Relaxed point defects in Ta2AlC (P63/mmc)

Each is one defect in a periodic cell, named by the atoms that it adds and removes. Nearby atoms may have rearranged, and its site needn't be the most stable one. Unless it was free, the lattice is the bulk crystal's, which may come from another functional.

One interstitial He atom (Al6C6HeTa12), relaxed in r2SCAN with the lattice free:
25
Lattice="-4.6531 -2.6865 0 9.3062 0 0 0 0 14.0222" pbc="T T T"
Ta -3.102 -1.791 1.146
Ta 0 -1.791 1.198
Ta 3.102 -1.791 1.198
He -3.102 -1.791 3.113
Al 1.551 -1.686 3.526
Al -0.866 -0.5 3.526
Al 3.968 -0.5 3.526
Ta -3.102 -1.791 5.822
Ta 0 -1.791 5.826
Ta 3.102 -1.791 5.826
C -4.638 -2.678 7.059
C -1.566 -2.678 7.059
C 6.204 -0.017 7.059
Ta -1.543 -0.891 8.303
Ta 1.551 -0.905 8.303
Ta 4.645 -0.891 8.303
Al -3.102 -1.791 10.515
Al 0 -1.791 10.513
Al 3.102 -1.791 10.513
Ta -1.537 -0.887 12.724
Ta 1.551 -0.912 12.724
Ta 4.639 -0.887 12.724
C -4.636 -2.677 13.966
C -1.568 -2.677 13.966
C 6.204 -0.02 13.966
